Relaxed surfaces of BeSi2CN2 (I-4m2)

Miller indices refer to the conventional cell with roughly a = 2.9 Å, c = 12.4 Å. A slab's termination, or an adsorbate's site, needn't be the most stable one. Unless it was free, the lattice is the bulk crystal's, which may come from another functional.

A (001) slab (6 Be, 6 C, 12 N and 12 Si atoms), relaxed in r2SCAN+rVV10:
36
Lattice="4.1677 0 0 0 4.1677 0 0 0 32.2032" pbc="T T F"
Be 0 0 7.298
N 1.006 1.006 7.853
N 3.162 3.162 7.853
Si 2.084 0 8.828
Si 0 2.084 8.828
C 3.115 1.053 9.94
C 1.053 3.115 9.94
Si 0 0 11.042
Si 2.084 2.084 11.054
N 1.039 1.039 12.032
N 3.128 3.128 12.032
Be 2.084 0 13.021
Be 0 2.084 13.021
N 3.125 1.042 14.011
N 1.043 3.125 14.011
Si 0 0 14.994
Si 2.084 2.084 14.995
C 1.042 1.042 16.102
C 3.126 3.126 16.102
Si 2.084 0 17.208
Si 0 2.084 17.209
N 3.125 1.041 18.193
N 1.043 3.126 18.193
Be 0 0 19.182
Be 2.084 2.084 19.182
N 1.039 1.044 20.171
N 3.128 3.123 20.171
Si 2.084 0 21.149
Si 0 2.084 21.162
C 3.115 1.031 22.263
C 1.053 3.136 22.263
Si 0 0 23.375
Si 2.084 2.084 23.375
N 1.006 1.078 24.35
N 3.162 3.09 24.35
Be 0 2.084 24.905

A (001) slab (3 Be, 3 C, 6 N and 6 Si atoms), relaxed in r2SCAN+rVV10 with the first 8 atoms held:
18
Lattice="2.947 0 0 0 2.947 0 0 0 31.214" pbc="T T F"
N 0 1.474 12.032
Be 1.474 1.474 13.021
N 1.474 0 14.01
Si 0 0 14.994
C 0 1.474 16.102
Si 1.474 1.474 17.209
N 1.474 0 18.193
Be 0 0 19.182
Be 0 0 6.989
N 0 1.474 7.826
Si 1.474 1.474 8.839
C 1.474 0 9.94
Si 0 0 11.067
N 0 1.474 20.146
Si 1.474 1.474 21.153
C 1.474 0 22.236
Si 0 0 23.411
N 0 1.474 24.266

A (116) slab (7 Be, 7 C, 14 N and 14 Si atoms), relaxed in r2SCAN+rVV10:
42
Lattice="4.1677 0 0 0 8.7773 0 0 0 22.6109" pbc="T T F"
C 3.152 7.263 6.808
N 3.231 1.406 6.999
N 3.183 4.228 6.953
Si 3.943 5.722 7.059
Be 4 2.78 7.155
Si 4.028 8.77 7.172
Be 2.111 1.355 8.307
Si 2.082 4.195 8.301
C 1.08 5.739 8.325
Si 2.121 7.265 8.337
N 1.062 2.779 8.358
N 1.104 8.692 8.386
N 3.153 1.298 9.839
Si 0.017 2.73 9.801
C 3.139 4.258 9.833
N 3.138 7.209 9.844
Si 0.014 5.783 9.891
Be 0.013 8.641 9.87
Si 2.11 1.256 11.254
C 1.07 2.776 11.305
N 1.065 5.734 11.315
Be 2.105 7.165 11.305
N 1.065 8.596 11.295
Si 2.11 4.297 11.356
Be 0.013 5.689 12.741
Si 0.014 8.548 12.72
C 3.139 1.295 12.778
Si 0.017 2.822 12.81
N 3.153 4.255 12.772
N 3.138 7.122 12.767
N 1.104 5.638 14.225
Si 2.082 1.358 14.31
N 1.062 2.774 14.253
Be 2.111 4.198 14.304
Si 2.121 7.065 14.274
C 1.08 8.591 14.285
Si 4.028 5.56 15.439
Be 4 2.773 15.455
N 3.231 4.147 15.612
Si 3.943 8.608 15.551
N 3.183 1.325 15.658
C 3.152 7.067 15.802

A (101) slab (5 Be, 5 C, 10 N and 10 Si atoms), relaxed in r2SCAN+rVV10 with the first 10 atoms held:
30
Lattice="2.947 0 0 -1.4735 6.3348 0 0 0 27.3344" pbc="T T F"
Si 1.474 0.891 11.618
C 0 1.968 11.876
Be 1.474 4.964 12.592
N 0 5.926 12.822
Si 0 2.702 13.566
N 1.474 3.659 13.795
Si 1.474 0.205 14.484
C 0 1.282 14.742
Be 1.474 4.278 15.459
N 0 5.24 15.689
Be 1.474 6.223 6.966
N 1.474 0.556 7.185
N 1.474 4.501 7.178
Si 0 3.801 7.597
Si 1.474 1.403 8.622
C 0 2.519 8.894
N 1.474 0.203 9.989
Be 1.474 5.698 10.03
Si 0 3.309 10.604
N 1.474 4.274 10.822
Si 0 2.018 16.479
N 1.474 2.977 16.622
Si 0 5.891 17.349
C 0 0.611 17.645
Be 1.474 3.567 18.35
N 0 4.534 18.503
Si 0 1.416 19.468
N 1.474 2.313 19.504
Si 0 5.39 20.011
C 1.474 6.181 20.494

A (100) slab (7 Be, 7 C, 14 N and 14 Si atoms), relaxed in r2SCAN+rVV10:
42
Lattice="2.947 0 0 0 12.3222 0 0 0 22.5611" pbc="T T F"
N 1.474 5.13 6.79
C 1.474 9.14 6.771
N 1.474 0.9 6.951
Si 0 4.348 7.044
Be 0 0.206 7.071
Si 0 8.288 7.086
Si 1.474 10.329 8.204
Si 1.474 1.922 8.263
C 0 3.072 8.3
N 0 11.268 8.288
Be 1.474 6.187 8.414
N 0 7.085 8.371
N 1.474 0.988 9.809
Si 0 4.158 9.82
N 1.474 5.15 9.816
Si 0 8.152 9.84
C 1.474 9.244 9.784
Be 0 12.305 9.793
Si 1.474 1.929 11.281
C 0 3.054 11.281
Be 1.474 6.15 11.281
N 0 7.132 11.281
Si 1.474 10.35 11.281
N 0 11.322 11.281
Si 0 4.158 12.741
N 1.474 5.15 12.745
Si 0 8.152 12.721
N 1.474 0.988 12.753
C 1.474 9.244 12.777
Be 0 12.305 12.768
Be 1.474 6.187 14.147
N 0 7.085 14.19
Si 1.474 1.922 14.298
C 0 3.072 14.261
N 0 11.268 14.274
Si 1.474 10.329 14.357
Be 0 0.206 15.49
Si 0 4.348 15.517
Si 0 8.288 15.475
N 1.474 0.9 15.61
N 1.474 5.13 15.771
C 1.474 9.14 15.79
